Relaxed structures: GeAl2O4

In GeAl2O4, one Al atom in 12 was replaced by Si or Cd. All runs used one cell of 42 atoms, in which the atoms and the lattice relaxed.

GeAl2O4 (Ama2), relaxed in PBE0:
{"group": "Ama2", "cell": {"a": 8.116, "b": 9.601, "c": 4.969}, "sites": [["Al", "8c", 0.0521, 0.3327, 0.5], ["Ge", "4b", 0.25, 0.4155, 0.0077], ["O", "4a", 0, 0, 0.932], ["O", "4b", 0.25, 0.3125, 0.3386], ["O", "8c", 0.076, 0.2948, 0.848]]}

Si substituting for Al in GeAl2O4 (Ama2), 1 in 12, spin-polarized, relaxed in HSE06:
42
Lattice="-8.1366 -0.0585 0.0158 0.0181 4.7663 7.4416 0.049 4.8685 -7.5055" pbc="T T T"
Ge -6.052 3.95 -4.961
Ge -2.397 5.27 -4.921
O -6.077 2.898 -3.354
O -2.089 6.431 -3.324
O -7.983 4.81 -2.869
Al -0.426 6.447 -2.679
Al -4.514 3.136 -2.478
Al -7.659 3.19 -2.523
O -4.312 4.806 -2.5
Al -3.657 6.359 -2.485
O -0.563 6.893 -0.93
O -6.03 7.807 -0.865
O -2.019 1.818 -0.804
O -4.725 2.706 -0.754
O -7.474 2.811 -0.805
O -3.355 6.797 -0.781
Ge -1.921 5.685 -0.105
Al -7.662 8.019 -0.084
Al -3.614 1.543 0.001
Al -0.406 1.681 0.029
Ge -6.059 3.937 -0.027
Al -4.428 7.979 -0.032
O -0.457 2.319 1.639
O -1.946 6.549 1.629
O -7.469 7.569 1.632
O -3.528 1.883 1.723
O -4.641 7.535 1.662
O -6.101 3.022 1.798
O -3.974 4.737 2.189
O -7.949 4.771 2.315
Al -3.562 6.359 2.441
Al -0.353 6.45 2.445
Al -4.439 3.148 2.527
Si -7.624 3.217 2.471
O -7.577 2.782 4.065
O -3.387 6.765 4.175
O -0.595 6.834 4.157
O -4.671 2.79 4.26
Ge -1.951 5.634 4.978
Ge -5.993 3.983 5.063
O -4.037 4.704 7.087
O -8.046 4.789 7.132

Si substituting for Al in GeAl2O4 (Ama2), 1 in 12, spin-polarized, relaxed in PBEsol:
42
Lattice="-8.182 -0.0486 -0.0092 0.0364 4.5868 7.3148 0.0202 4.8788 -7.5014" pbc="T T T"
Ge -2.356 5.155 -5.013
Ge -6.181 4.093 -4.835
O -6.155 2.82 -3.358
O -2.083 6.315 -3.411
O -7.953 4.765 -3.094
Al -0.408 6.384 -2.778
O -4.436 4.783 -2.722
Al -3.669 6.299 -2.593
Al -4.58 3.099 -2.517
Al -7.717 3.167 -2.524
O -0.562 6.722 -1.001
O -3.361 6.643 -0.863
O -6.058 7.628 -0.943
O -2.061 1.742 -0.803
O -4.749 2.718 -0.776
O -7.579 2.871 -0.794
Ge -1.922 5.501 -0.203
Al -7.694 7.885 -0.22
Al -3.677 1.496 -0.055
Al -4.481 7.779 -0.107
Al -0.434 1.657 0.02
Ge -6.089 3.97 0.012
O -1.955 6.397 1.521
O -7.55 7.524 1.526
O -4.627 7.46 1.598
O -3.627 1.692 1.696
O -0.503 2.224 1.659
O -6.146 2.9 1.739
O -4.023 4.597 1.926
O -7.936 4.703 2.115
Al -3.586 6.21 2.306
Al -0.358 6.346 2.33
Si -7.669 3.147 2.428
Al -4.485 3.043 2.465
O -7.651 2.773 4.011
O -3.426 6.505 4.067
O -0.631 6.65 4.062
O -4.583 2.809 4.221
Ge -1.938 5.384 4.828
Ge -5.783 4.104 5.209
O -4.208 4.507 6.743
O -7.987 4.648 6.87

Si substituting for Al in GeAl2O4 (Ama2), 1 in 12, spin-polarized, relaxed in r2SCAN:
42
Lattice="-8.116 -0.0582 0.0168 0.0171 4.7446 7.4222 0.0497 4.8547 -7.4913" pbc="T T T"
Ge -6.039 3.966 -4.938
Ge -2.371 5.229 -4.912
O -6.067 2.876 -3.351
O -2.081 6.414 -3.328
O -7.953 4.797 -2.881
Al -0.42 6.433 -2.676
Al -4.507 3.115 -2.473
Al -7.64 3.179 -2.513
O -4.313 4.789 -2.516
Al -3.648 6.338 -2.485
O -0.568 6.862 -0.925
O -6.019 7.767 -0.873
O -2.017 1.812 -0.803
O -7.455 2.82 -0.792
O -3.345 6.756 -0.777
O -4.716 2.706 -0.744
Ge -1.915 5.641 -0.102
Al -7.644 7.991 -0.088
Al -3.609 1.533 -0.001
Al -0.407 1.685 0.033
Ge -6.038 3.951 -0.018
Al -4.422 7.938 -0.037
O -0.472 2.311 1.648
O -1.941 6.531 1.618
O -7.45 7.56 1.632
O -3.519 1.846 1.726
O -4.635 7.512 1.66
O -6.085 3.001 1.787
O -3.956 4.708 2.152
O -7.918 4.764 2.299
Al -3.555 6.333 2.43
Al -0.352 6.437 2.439
Al -4.425 3.125 2.518
Si -7.604 3.209 2.468
O -7.552 2.785 4.064
O -3.381 6.716 4.168
O -0.604 6.804 4.154
O -4.656 2.791 4.253
Ge -1.945 5.586 4.967
Ge -5.968 3.993 5.062
O -4.04 4.676 7.039
O -8.017 4.777 7.101

Cd substituting for Al in GeAl2O4 (Ama2), 1 in 12, spin-polarized, relaxed in HSE06:
42
Lattice="-8.1764 -0.0182 0.017 -0.0042 4.9612 7.5658 0.0247 4.7281 -7.4154" pbc="T T T"
Ge -6.096 3.963 -4.906
Ge -2.067 5.468 -4.81
O -6.117 2.991 -3.241
O -1.995 6.572 -3.171
O -7.516 7.603 -2.872
O -0.029 4.74 -2.654
O -4.042 4.771 -2.665
Al -7.713 3.121 -2.394
Al -4.501 3.162 -2.431
Al -3.592 6.374 -2.349
Al -0.416 6.357 -2.343
O -2.038 1.769 -0.813
O -7.537 2.707 -0.675
O -4.687 2.728 -0.727
O -6.034 7.852 -0.652
O -3.397 6.748 -0.596
O -0.599 6.77 -0.586
Al -0.433 1.476 -0.013
Ge -6.063 3.924 0.021
Al -3.618 1.557 0.065
Al -7.667 8.045 0.054
Al -4.443 8.008 0.16
Ge -1.872 5.868 0.429
O -0.716 1.652 1.701
O -5.962 3.208 1.695
O -0.526 5.28 1.704
O -3.428 1.995 1.774
O -2.188 7.073 1.808
O -7.578 7.86 1.835
O -4.828 7.634 1.87
O -3.763 4.866 2.281
Al -4.4 3.282 2.54
Cd -8.022 3.416 2.521
Al -0.569 6.817 2.578
Al -3.706 6.526 2.655
O -4.649 2.864 4.272
O -0.584 6.901 4.318
O -3.484 6.891 4.363
Ge -6.118 3.983 5.03
Ge -2.055 5.72 5.15
O -0.032 4.881 6.999
O -3.961 4.879 7.341

Cd substituting for Al in GeAl2O4 (Ama2), 1 in 12, spin-polarized, relaxed in PBEsol:
42
Lattice="-8.1831 0.006 -0.0001 -0.0029 4.967 7.5893 -0.0046 4.6207 -7.3648" pbc="T T T"
Ge -6.135 3.941 -4.885
Ge -2.1 5.308 -4.693
O -6.146 2.929 -3.227
O -2.024 6.512 -3.115
O -7.543 7.54 -2.798
O -4.09 4.736 -2.735
O -0.078 4.653 -2.698
Al -7.741 3.066 -2.385
Al -4.524 3.116 -2.431
Al -3.632 6.326 -2.308
Al -0.453 6.261 -2.276
O -2.028 1.807 -0.783
O -4.689 2.76 -0.701
O -7.533 2.711 -0.648
O -6.078 7.804 -0.597
O -3.467 6.648 -0.545
O -0.636 6.632 -0.517
Al -0.438 1.456 0.017
Ge -6.082 3.968 0.015
Al -3.609 1.58 0.077
Al -7.731 7.96 0.084
Al -4.477 7.943 0.199
Ge -1.959 5.73 0.538
O -0.678 1.566 1.746
O -5.955 3.263 1.712
O -3.434 1.975 1.798
O -0.566 5.189 1.794
O -2.182 7.072 1.847
O -4.845 7.612 1.924
O -7.601 7.819 1.872
O -3.668 4.872 2.189
Al -4.375 3.304 2.528
Cd -8.01 3.365 2.53
Al -0.584 6.746 2.643
Al -3.691 6.525 2.702
O -4.631 2.965 4.276
O -3.513 6.82 4.423
O -0.588 6.8 4.39
Ge -6.134 4.074 5.036
Ge -2.055 5.616 5.271
O -0.097 4.874 6.947
O -3.929 4.912 7.272

Cd substituting for Al in GeAl2O4 (Ama2), 1 in 12, spin-polarized, relaxed in r2SCAN:
42
Lattice="-8.1533 -0.012 0.0108 -0.0022 4.934 7.5518 0.0155 4.7173 -7.4116" pbc="T T T"
Ge -6.089 3.979 -4.901
Ge -2.074 5.43 -4.807
O -6.105 2.979 -3.246
O -1.993 6.562 -3.186
O -7.487 7.578 -2.872
O -0.049 4.711 -2.674
O -4.041 4.766 -2.689
Al -7.697 3.103 -2.399
Al -4.493 3.155 -2.434
Al -3.588 6.368 -2.36
Al -0.421 6.331 -2.349
O -2.027 1.778 -0.819
O -7.511 2.71 -0.674
O -4.677 2.742 -0.724
O -6.021 7.828 -0.664
O -3.396 6.725 -0.607
O -0.606 6.731 -0.594
Al -0.429 1.469 -0.011
Ge -6.058 3.938 0.026
Al -7.654 8.012 0.039
Al -3.604 1.568 0.06
Al -4.435 7.985 0.15
Ge -1.886 5.818 0.421
O -0.705 1.615 1.706
O -5.955 3.194 1.692
O -0.52 5.247 1.687
O -3.414 1.985 1.772
O -2.183 7.05 1.791
O -7.559 7.841 1.822
O -4.819 7.623 1.863
O -3.744 4.852 2.243
Al -4.39 3.271 2.528
Cd -8.019 3.401 2.528
Al -3.696 6.51 2.643
Al -0.57 6.783 2.566
O -4.632 2.876 4.264
O -0.584 6.844 4.309
O -3.473 6.852 4.355
Ge -6.099 3.993 5.023
Ge -2.051 5.668 5.144
O -0.036 4.85 6.966
O -3.943 4.864 7.309

Cd substituting for Al in GeAl2O4 (Ama2), 1 in 12, spin-polarized, relaxed in PBE0:
42
Lattice="-8.1721 -0.0186 0.0164 -0.0033 4.96 7.5652 0.0244 4.7233 -7.4124" pbc="T T T"
Ge -6.094 3.96 -4.905
Ge -2.066 5.459 -4.805
O -6.114 2.987 -3.24
O -1.993 6.568 -3.169
O -7.512 7.6 -2.868
O -0.029 4.736 -2.656
O -4.04 4.767 -2.666
Al -7.709 3.117 -2.393
Al -4.498 3.158 -2.431
Al -3.59 6.37 -2.348
Al -0.415 6.353 -2.342
O -2.036 1.767 -0.812
O -7.533 2.705 -0.674
O -4.684 2.728 -0.726
O -3.395 6.742 -0.595
O -0.598 6.764 -0.584
O -6.03 7.847 -0.65
Al -0.432 1.474 -0.012
Ge -6.06 3.926 0.02
Al -3.616 1.556 0.066
Al -7.662 8.038 0.054
Al -4.44 8.003 0.162
Ge -1.872 5.863 0.433
O -0.713 1.647 1.702
O -5.958 3.212 1.695
O -0.529 5.276 1.706
O -3.426 1.994 1.774
O -2.187 7.071 1.809
O -7.574 7.855 1.835
O -4.825 7.63 1.872
O -3.758 4.865 2.28
Al -4.396 3.281 2.539
Cd -8.017 3.412 2.52
Al -0.569 6.814 2.579
Al -3.703 6.523 2.657
O -4.645 2.866 4.27
O -0.583 6.896 4.319
O -3.482 6.885 4.364
Ge -6.114 3.986 5.03
Ge -2.052 5.712 5.153
O -0.033 4.879 6.995
O -3.959 4.878 7.34
